Relaxed surfaces of Mg3Mn2Ti5N10 (Cm)

Miller indices refer to the conventional cell with roughly a = 25.9 Å, b = 3.0 Å, c = 6.0 Å, beta = 125.2°. A slab's termination, or an adsorbate's site, needn't be the most stable one. Unless it was free, the lattice is the bulk crystal's, which may come from another functional.

A (100) slab (6 Mg, 4 Mn, 20 N and 10 Ti atoms), relaxed in r2SCAN with the first 8 atoms held:
40
Lattice="5.9951 0 0 0.0006 6.0281 0 0 0 23.2757" pbc="T T F"
N 1.498 4.505 11.538
N 4.496 4.505 11.538
Mg 0 0.043 11.629
Mg 2.997 0.043 11.629
N 1.499 1.617 11.584
N 4.497 1.617 11.584
Ti 0 3.084 11.609
Ti 2.997 3.084 11.609
Mn 0 0.046 7.249
Mn 2.998 0.046 7.249
Mn 0 3.065 7.266
Mn 2.998 3.065 7.266
N 1.499 1.612 7.378
N 4.497 1.612 7.378
N 1.498 4.511 7.366
N 4.496 4.511 7.366
N 0 0.05 9.44
N 2.997 0.05 9.44
Ti 1.499 1.545 9.411
Ti 4.497 1.545 9.411
Ti 1.499 4.586 9.417
Ti 4.496 4.586 9.417
N 0 3.057 9.509
N 2.998 3.057 9.509
N 0 3.016 13.676
N 2.997 3.016 13.676
Mg 1.498 4.589 13.733
Mg 4.496 4.589 13.733
N 2.996 0.139 13.807
N 5.994 0.139 13.807
Ti 1.499 1.636 13.79
Ti 4.497 1.636 13.79
Ti 2.995 0.035 15.75
Ti 5.992 0.035 15.75
N 1.5 1.53 15.797
N 4.497 1.53 15.797
Mg 0.001 3.134 15.917
Mg 2.998 3.134 15.917
N 1.499 4.731 15.944
N 4.497 4.731 15.944

A (100) slab with H added as an adsorbate (1 H, 12 Mg, 8 Mn, 40 N and 20 Ti atoms), relaxed in r2SCAN with the first 48 atoms held:
81
Lattice="-5.9946 6.0281 0 -5.9957 -6.0281 0 0 0 23.2757" pbc="T T F"
Mn -5.996 -5.983 5.999
Mn -8.993 -2.963 6.016
Mn -5.996 -2.963 6.016
Mn -2.998 -2.963 6.016
Mn -8.993 0.046 5.999
Mn -5.995 0.046 5.999
Mn -2.998 0.046 5.999
Mn -5.995 3.065 6.016
N -7.494 -4.416 6.128
N -4.496 -4.416 6.128
N -7.495 -1.517 6.116
N -4.497 -1.517 6.116
N -7.493 1.612 6.128
N -4.496 1.612 6.128
N -7.494 4.511 6.116
N -4.497 4.511 6.116
N -5.996 -5.978 8.19
Ti -7.494 -4.483 8.161
Ti -4.496 -4.483 8.161
Ti -10.492 -1.443 8.167
Ti -7.495 -1.443 8.167
Ti -4.497 -1.443 8.167
Ti -1.5 -1.443 8.167
N -8.993 0.05 8.19
N -5.995 0.05 8.19
N -2.998 0.05 8.19
Ti -7.493 1.545 8.161
Ti -4.496 1.545 8.161
N -8.993 -2.971 8.259
N -5.996 -2.971 8.259
N -2.998 -2.971 8.259
N -5.995 3.057 8.259
N -7.494 -4.411 10.334
N -4.497 -4.411 10.334
N -7.495 -1.523 10.288
N -4.497 -1.523 10.288
N -7.494 1.617 10.334
N -4.496 1.617 10.334
N -7.494 4.505 10.288
N -4.497 4.505 10.288
Mg -5.996 -5.985 10.379
Ti -8.993 -2.944 10.359
Ti -5.996 -2.944 10.359
Ti -2.998 -2.944 10.359
Mg -8.993 0.043 10.379
Mg -5.995 0.043 10.379
Mg -2.998 0.043 10.379
Ti -5.995 3.084 10.359
Ti -7.482 -4.385 12.449
N -8.99 -3.012 12.433
Ti -7.507 1.643 12.449
N -5.999 3.016 12.433
N -5.991 -5.887 12.541
Ti -4.497 -4.401 12.493
N -5.995 -2.998 12.454
N -2.999 -2.998 12.454
Mg -10.492 -1.444 12.466
Mg -7.498 -1.44 12.483
Mg -4.497 -1.443 12.487
Mg -1.496 -1.44 12.483
N -8.998 0.141 12.541
Ti -4.496 1.641 12.536
N -5.997 0.129 12.573
N -2.996 0.129 12.573
Ti -5.964 -5.981 14.483
Ti -9.025 0.047 14.483
Ti -6.109 0.139 14.49
Ti -2.884 0.139 14.49
N -7.503 -4.501 14.583
N -4.497 -4.521 14.561
Mg -6.027 -2.924 14.644
Mg -2.967 -2.924 14.643
N -7.485 1.527 14.583
N -4.496 1.518 14.558
Mg -8.996 -2.881 14.655
N -10.492 -1.305 14.68
N -7.497 -1.288 14.695
N -1.497 -1.288 14.695
Mg -5.993 3.147 14.655
N -4.497 -1.377 14.868
H -4.497 -1.34 15.895

A (100) slab with OH added as an adsorbate (1 H, 12 Mg, 8 Mn, 40 N, 1 O and 20 Ti atoms), relaxed in r2SCAN with the first 48 atoms held:
82
Lattice="-5.9946 6.0281 0 -5.9957 -6.0281 0 0 0 23.2757" pbc="T T F"
Mn -5.996 -5.983 5.999
Mn -8.993 -2.963 6.016
Mn -5.996 -2.963 6.016
Mn -2.998 -2.963 6.016
Mn -8.993 0.046 5.999
Mn -5.995 0.046 5.999
Mn -2.998 0.046 5.999
Mn -5.995 3.065 6.016
N -7.494 -4.416 6.128
N -4.496 -4.416 6.128
N -7.495 -1.517 6.116
N -4.497 -1.517 6.116
N -7.493 1.612 6.128
N -4.496 1.612 6.128
N -7.494 4.511 6.116
N -4.497 4.511 6.116
N -5.996 -5.978 8.19
Ti -7.494 -4.483 8.161
Ti -4.496 -4.483 8.161
Ti -10.492 -1.443 8.167
Ti -7.495 -1.443 8.167
Ti -4.497 -1.443 8.167
Ti -1.5 -1.443 8.167
N -8.993 0.05 8.19
N -5.995 0.05 8.19
N -2.998 0.05 8.19
Ti -7.493 1.545 8.161
Ti -4.496 1.545 8.161
N -8.993 -2.971 8.259
N -5.996 -2.971 8.259
N -2.998 -2.971 8.259
N -5.995 3.057 8.259
N -7.494 -4.411 10.334
N -4.497 -4.411 10.334
N -7.495 -1.523 10.288
N -4.497 -1.523 10.288
N -7.494 1.617 10.334
N -4.496 1.617 10.334
N -7.494 4.505 10.288
N -4.497 4.505 10.288
Mg -5.996 -5.985 10.379
Ti -8.993 -2.944 10.359
Ti -5.996 -2.944 10.359
Ti -2.998 -2.944 10.359
Mg -8.993 0.043 10.379
Mg -5.995 0.043 10.379
Mg -2.998 0.043 10.379
Ti -5.995 3.084 10.359
N -8.992 -3.008 12.411
N -6.015 -3.012 12.398
N -8.993 3.005 12.424
N -5.976 3.017 12.402
Ti -7.474 -4.376 12.549
Mg -4.505 -1.455 12.489
Mg -1.494 -1.456 12.489
Mg -10.461 -1.412 12.517
Mg -7.525 -1.41 12.513
N -8.995 0.182 12.51
N -5.997 -5.893 12.563
Ti -4.434 -4.457 12.603
N -5.997 0.139 12.563
N -3 0.132 12.553
Ti -7.548 1.57 12.603
Ti -4.517 1.648 12.557
Ti -6.007 -5.996 14.503
N -7.497 -4.497 14.533
N -4.536 -4.481 14.544
Ti -6.005 0.022 14.514
Ti -3.005 0.029 14.484
N -7.452 1.544 14.542
N -4.482 1.535 14.533
Mg -8.987 -2.895 14.67
Mg -5.998 -2.892 14.665
Mg -2.994 -2.901 14.714
N -10.493 -1.296 14.71
N -7.484 -1.301 14.689
N -4.496 -1.298 14.691
N -1.497 -1.298 14.691
Mg -5.987 3.134 14.67
Ti -8.999 0.023 14.918
O -8.958 0.323 16.758
H -9.757 0.225 17.279

A (100) slab (12 Mg, 8 Mn, 40 N and 20 Ti atoms), relaxed in r2SCAN with the first 48 atoms held:
80
Lattice="-5.9946 6.0281 0 -5.9957 -6.0281 0 0 0 23.2757" pbc="T T F"
Mn -5.996 -5.983 5.999
Mn -8.993 -2.963 6.016
Mn -5.996 -2.963 6.016
Mn -2.998 -2.963 6.016
Mn -8.993 0.046 5.999
Mn -5.995 0.046 5.999
Mn -2.998 0.046 5.999
Mn -5.995 3.065 6.016
N -7.494 -4.416 6.128
N -4.496 -4.416 6.128
N -7.495 -1.517 6.116
N -4.497 -1.517 6.116
N -7.493 1.612 6.128
N -4.496 1.612 6.128
N -7.494 4.511 6.116
N -4.497 4.511 6.116
N -5.996 -5.978 8.19
Ti -7.494 -4.483 8.161
Ti -4.496 -4.483 8.161
Ti -10.492 -1.443 8.167
Ti -7.495 -1.443 8.167
Ti -4.497 -1.443 8.167
Ti -1.5 -1.443 8.167
N -8.993 0.05 8.19
N -5.995 0.05 8.19
N -2.998 0.05 8.19
Ti -7.493 1.545 8.161
Ti -4.496 1.545 8.161
N -8.993 -2.971 8.259
N -5.996 -2.971 8.259
N -2.998 -2.971 8.259
N -5.995 3.057 8.259
N -7.494 -4.411 10.334
N -4.497 -4.411 10.334
N -7.495 -1.523 10.288
N -4.497 -1.523 10.288
N -7.494 1.617 10.334
N -4.496 1.617 10.334
N -7.494 4.505 10.288
N -4.497 4.505 10.288
Mg -5.996 -5.985 10.379
Ti -8.993 -2.944 10.359
Ti -5.996 -2.944 10.359
Ti -2.998 -2.944 10.359
Mg -8.993 0.043 10.379
Mg -5.995 0.043 10.379
Mg -2.998 0.043 10.379
Ti -5.995 3.084 10.359
N -8.993 -3.009 12.426
N -5.996 -3.01 12.425
N -2.998 -3.011 12.424
N -5.995 3.018 12.425
Ti -7.493 -4.391 12.538
Ti -4.495 -4.392 12.541
Mg -10.493 -1.439 12.484
Mg -7.496 -1.439 12.483
Mg -4.498 -1.439 12.483
Mg -1.5 -1.439 12.483
Ti -7.492 1.636 12.542
Ti -4.494 1.637 12.539
N -5.998 -5.889 12.556
N -8.995 0.14 12.556
N -5.998 0.139 12.556
N -3 0.139 12.557
Ti -6.004 -5.992 14.5
N -7.49 -4.497 14.547
N -4.492 -4.496 14.546
Ti -8.999 0.036 14.5
Ti -6.001 0.035 14.5
Ti -3.005 0.036 14.499
N -7.49 1.532 14.545
N -4.493 1.531 14.547
Mg -8.99 -2.892 14.666
Mg -5.993 -2.892 14.666
Mg -2.995 -2.891 14.666
N -10.49 -1.296 14.693
N -7.493 -1.296 14.694
N -4.495 -1.297 14.694
N -1.496 -1.297 14.694
Mg -5.991 3.136 14.666
